Relaxed structures from a DFT study of the reaction O-GaEt2* + H2O + H2O → O-GaEt(OH)* + C2H6 + H2O (co-reactant's ligand exchange; following O-H* + GaEt3 → O-GaEt2* + C2H6; the grafted Ga is bonded to one O and one OH of the surface) on α-cristobalite SiO2(101) with 4.9 single silanols per nm²

They can include metastable forms and reference structures, such as a clean host or a free molecule. Learned potentials proposed many of the starting structures, and made any amorphous part.

A slab (C2GaH21O65Si32), relaxed in r2SCAN+rVV10 with the first 40 atoms held:
121
Lattice="12.8567 0 0 -2.0524 12.6918 0 0 0 25" pbc="T T F"
H 7.08 2.814 6
H 3.353 5.987 6
H -0.375 9.16 6
H 8.755 12.333 6
H 1.73 0.184 6.474
H 10.859 3.357 6.474
H 7.132 6.53 6.474
H 3.405 9.703 6.474
O 5.86 1.102 7.332
O 2.133 4.275 7.332
O 11.262 7.448 7.332
O 7.535 10.621 7.332
Si 6.589 2.542 7.355
Si 2.862 5.715 7.355
Si -0.866 8.888 7.355
Si 8.264 12.061 7.355
Si 2.254 0.295 7.843
O 9.267 0.518 7.774
Si 11.383 3.467 7.843
O 5.539 3.691 7.774
Si 7.656 6.64 7.843
O 1.812 6.864 7.774
Si 3.929 9.813 7.843
O 10.941 10.037 7.774
O 0 2.816 7.898
O 9.129 5.989 7.898
O 5.402 9.162 7.898
O 1.675 12.335 7.898
Si 5.232 0.017 8.345
O 2.383 1.84 8.29
Si 1.505 3.19 8.345
O 11.512 5.013 8.29
Si 10.634 6.363 8.345
O 7.785 8.186 8.29
Si 6.907 9.536 8.345
O 4.058 11.358 8.29
O 7.806 2.577 8.414
O 4.078 5.75 8.414
O 0.351 8.923 8.414
O 9.481 12.096 8.414
Si 9.107 1.719 8.855
O 10.407 2.676 8.865
Si 5.378 4.894 8.855
O 6.681 5.849 8.863
Si 1.65 8.065 8.851
O 2.953 9.02 8.863
Si 10.78 11.236 8.853
O -0.776 12.194 8.863
O 5.218 0.663 9.825
O 1.517 3.834 9.82
O 10.651 7.004 9.824
O 6.947 10.184 9.819
O 1.461 7.478 10.344
O 10.58 10.652 10.345
O 8.93 1.149 10.362
O 5.195 4.345 10.364
O 9.19 5.347 11.244
O 5.454 8.527 11.206
Si 6.256 9.932 11.243
Si 4.532 0.446 11.272
O 0.054 2.187 11.252
Si 0.842 3.604 11.262
Si 9.974 6.766 11.262
O 1.692 11.728 11.264
O 3.564 1.68 11.634
O -0.179 4.819 11.578
O 8.951 7.974 11.588
O 5.235 11.145 11.558
Si 9.394 1.363 11.902
Si 5.647 4.565 11.906
Si 1.918 7.722 11.879
Si 11.062 10.865 11.88
O 3.392 7.115 12.149
O -0.334 10.242 12.126
O 10.863 0.773 12.189
O 7.118 3.958 12.171
O 2.046 9.288 12.223
O -1.684 12.435 12.234
O 9.475 2.927 12.286
O 5.773 6.135 12.285
O 5.737 0.451 12.366
Si 12.425 1.132 12.393
O 1.993 3.646 12.39
Si 8.668 4.32 12.392
O 11.126 6.792 12.397
Si 4.934 7.508 12.363
O 7.394 9.953 12.393
Si 1.206 10.666 12.41
Si -0.4 5.933 12.734
Si 8.726 9.094 12.738
Si 4.997 12.282 12.674
O 8.331 0.552 12.835
Si 3.315 2.796 12.796
O 0.865 6.937 12.827
O 9.99 10.095 12.827
O 4.589 3.801 12.852
O 8.919 5.012 13.849
O 5.169 8.26 13.803
O 1.462 11.294 13.846
O -0.158 1.79 13.857
H 6.071 8.189 14.149
H 4.958 10.545 14.119
O 4.634 11.461 14.086
H 0.763 1.764 14.162
O 2.95 2.142 14.217
H 9.832 4.975 14.168
O -0.744 5.205 14.151
O 8.371 8.365 14.153
H -0.317 4.361 14.334
H 8.735 7.484 14.298
H 3.613 1.571 14.694
Ga 2.727 11.505 15.12
O 4.711 0.608 15.407
H 3.341 9.21 15.872
H 5.238 0.948 16.132
C 3.122 10.126 16.429
H 5.207 10.637 16.845
H 2.201 9.932 16.986
C 4.269 10.475 17.378
H 4.06 11.382 17.95
H 4.444 9.673 18.1

A slab (C2GaH21O65Si32), relaxed in r2SCAN+rVV10 with the first 40 atoms held:
121
Lattice="12.8567 0 0 -2.0524 12.6918 0 0 0 25" pbc="T T F"
H 7.08 2.814 6
H 3.353 5.987 6
H -0.375 9.16 6
H 8.755 12.333 6
H 1.73 0.184 6.474
H 10.859 3.357 6.474
H 7.132 6.53 6.474
H 3.405 9.703 6.474
O 5.86 1.102 7.332
O 2.133 4.275 7.332
O 11.262 7.448 7.332
O 7.535 10.621 7.332
Si 6.589 2.542 7.355
Si 2.862 5.715 7.355
Si -0.866 8.888 7.355
Si 8.264 12.061 7.355
Si 2.254 0.294 7.843
O 9.266 0.518 7.774
Si 11.383 3.467 7.843
O 5.539 3.691 7.774
Si 7.656 6.64 7.843
O 1.812 6.864 7.774
Si 3.929 9.813 7.843
O 10.942 10.037 7.774
O 0 2.816 7.898
O 9.129 5.989 7.898
O 5.402 9.162 7.898
O 1.675 12.335 7.898
Si 5.232 0.017 8.345
O 2.383 1.84 8.29
Si 1.505 3.19 8.345
O 11.512 5.013 8.29
Si 10.634 6.363 8.345
O 7.785 8.186 8.29
Si 6.907 9.536 8.345
O 4.058 11.358 8.29
O 7.806 2.577 8.414
O 4.078 5.75 8.414
O 0.351 8.923 8.414
O 9.48 12.096 8.414
Si 9.107 1.718 8.856
O 10.406 2.676 8.865
Si 5.378 4.894 8.855
O 6.681 5.849 8.863
Si 1.651 8.065 8.852
O 2.954 9.02 8.863
Si 10.779 11.237 8.853
O -0.777 12.194 8.863
O 5.221 0.669 9.822
O 1.515 3.833 9.822
O 10.649 7.003 9.825
O 6.946 10.189 9.816
O 1.468 7.481 10.346
O 10.576 10.649 10.343
O 8.93 1.144 10.362
O 5.195 4.344 10.364
O 5.456 8.529 11.201
Si 6.256 9.936 11.241
O 1.686 11.735 11.245
Si 4.53 0.451 11.266
O 0.043 2.198 11.26
Si 0.84 3.61 11.266
O 9.189 5.351 11.253
Si 9.973 6.77 11.265
O 3.564 1.686 11.629
O -0.171 4.833 11.581
O 8.952 7.98 11.591
O 5.23 11.145 11.557
Si 9.392 1.36 11.903
Si 5.648 4.565 11.905
Si 1.922 7.734 11.881
Si 11.061 10.868 11.875
O -0.335 10.244 12.119
O 10.86 0.77 12.194
O 7.117 3.958 12.175
O 3.395 7.129 12.164
O 2.049 9.302 12.215
O -1.682 12.439 12.221
O 9.472 2.924 12.28
O 5.773 6.136 12.278
O 5.731 0.45 12.365
Si 12.422 1.133 12.395
O 1.992 3.647 12.394
Si 8.668 4.318 12.396
O 11.127 6.8 12.399
Si 4.942 7.512 12.363
O 7.394 9.961 12.389
Si 1.204 10.678 12.398
Si -0.396 5.947 12.737
Si 8.726 9.104 12.737
Si 4.991 12.282 12.673
O 8.327 0.549 12.836
Si 3.316 2.798 12.795
O 0.866 6.954 12.83
O 9.992 10.101 12.827
O 4.588 3.805 12.852
O 5.195 8.264 13.8
O 1.461 11.32 13.826
O -0.157 1.776 13.863
O 8.921 4.997 13.857
H 6.101 8.193 14.135
H 4.961 10.549 14.126
O 4.623 11.46 14.086
H 0.765 1.752 14.163
O 2.955 2.141 14.216
H 9.836 4.964 14.172
O -0.74 5.223 14.156
O 8.361 8.384 14.155
H 8.757 7.524 14.332
H -0.287 4.398 14.36
H 3.619 1.57 14.691
H 2.793 8.393 14.958
Ga 2.721 11.504 15.113
O 4.72 0.605 15.409
H 1.261 8.877 15.673
C 2.325 8.745 15.878
H 5.219 0.934 16.158
C 2.971 10.042 16.373
H 2.425 7.947 16.618
H 4.041 9.903 16.553
H 2.539 10.35 17.329

A slab (C2GaH21O65Si32), relaxed in r2SCAN+rVV10 with the first 40 atoms held:
121
Lattice="12.8567 0 0 -2.0524 12.6918 0 0 0 25" pbc="T T F"
H 7.08 2.814 6
H 3.353 5.987 6
H -0.375 9.16 6
H 8.755 12.333 6
H 1.73 0.184 6.474
H 10.859 3.357 6.474
H 7.132 6.53 6.474
H 3.405 9.703 6.474
O 5.86 1.102 7.332
O 2.133 4.275 7.332
O 11.262 7.448 7.332
O 7.535 10.621 7.332
Si 6.589 2.542 7.355
Si 2.862 5.715 7.355
Si -0.866 8.888 7.355
Si 8.264 12.061 7.355
Si 2.254 0.294 7.843
O 9.266 0.518 7.774
Si 11.383 3.467 7.843
O 5.539 3.691 7.774
Si 7.656 6.64 7.843
O 1.812 6.864 7.774
Si 3.929 9.813 7.843
O 10.942 10.037 7.774
O 0 2.816 7.898
O 9.129 5.989 7.898
O 5.402 9.162 7.898
O 1.675 12.335 7.898
Si 5.232 0.017 8.345
O 2.383 1.84 8.29
Si 1.505 3.19 8.345
O 11.512 5.013 8.29
Si 10.634 6.363 8.345
O 7.785 8.186 8.29
Si 6.907 9.536 8.345
O 4.058 11.358 8.29
O 7.806 2.577 8.414
O 4.078 5.75 8.414
O 0.351 8.923 8.414
O 9.48 12.096 8.414
Si 9.109 1.722 8.849
Si 5.378 4.89 8.849
Si 10.773 11.238 8.849
O 10.408 2.68 8.861
O 6.677 5.849 8.864
Si 1.651 8.067 8.853
O 2.954 9.021 8.867
O -0.772 12.184 8.866
O 5.256 0.611 9.846
O 1.547 3.837 9.82
O 10.684 7.017 9.815
O 6.887 10.164 9.835
O 8.949 1.155 10.347
O 5.192 4.282 10.334
O 10.506 10.675 10.337
O 1.472 7.509 10.365
O 0.171 2.096 11.213
O 9.188 5.357 11.181
Si 10 6.754 11.245
Si 4.641 0.384 11.32
Si 0.898 3.54 11.26
O 5.453 8.566 11.346
Si 6.264 9.975 11.313
O 1.794 11.66 11.349
O 3.611 1.596 11.63
O -0.17 4.704 11.605
O 8.995 7.963 11.589
O 5.293 11.199 11.694
Si 11.053 10.833 11.85
Si 9.45 1.4 11.868
Si 5.692 4.504 11.857
Si 1.927 7.648 11.909
O -0.331 10.185 11.928
O 10.915 0.767 12.109
O 7.167 3.899 12.098
O 9.597 2.975 12.211
O 5.807 6.081 12.179
O 3.411 7.075 12.169
Si 8.706 4.313 12.33
O -1.645 12.381 12.285
O 5.791 0.436 12.445
Si 12.467 1.091 12.364
O 2.057 3.592 12.386
O 11.159 6.722 12.376
Si 4.967 7.438 12.398
O 1.977 9.19 12.42
O 7.469 9.958 12.39
Si 1.152 10.618 12.405
Si -0.397 5.832 12.741
Si 8.762 9.069 12.75
O 8.389 0.694 12.833
Si 3.382 2.737 12.755
O 4.65 3.741 12.831
O 0.89 6.811 12.831
O 10.052 10.043 12.846
Si 5.106 12.336 12.859
O -0.156 1.805 13.814
O 8.913 5.024 13.786
O 5.189 7.957 13.931
O 1.24 11.127 13.925
H 0.746 1.751 14.161
O 3.027 2.053 14.19
H 9.802 4.95 14.158
O -0.745 5.124 14.166
H 8.722 7.406 14.247
H 6.106 8.115 14.2
O 8.414 8.316 14.152
H -0.432 4.22 14.29
H -0.995 8.447 14.254
O 5.06 11.765 14.341
H 3.525 1.269 14.444
H 4.429 11.061 14.645
H 4.058 9.064 14.972
Ga 1.776 9.703 14.954
O 3.539 9.85 15.205
C -0.913 8.644 15.323
H -1.307 9.647 15.491
H 0.902 7.486 15.65
H 11.288 7.938 15.84
C 0.525 8.499 15.813
H 0.607 8.687 16.888
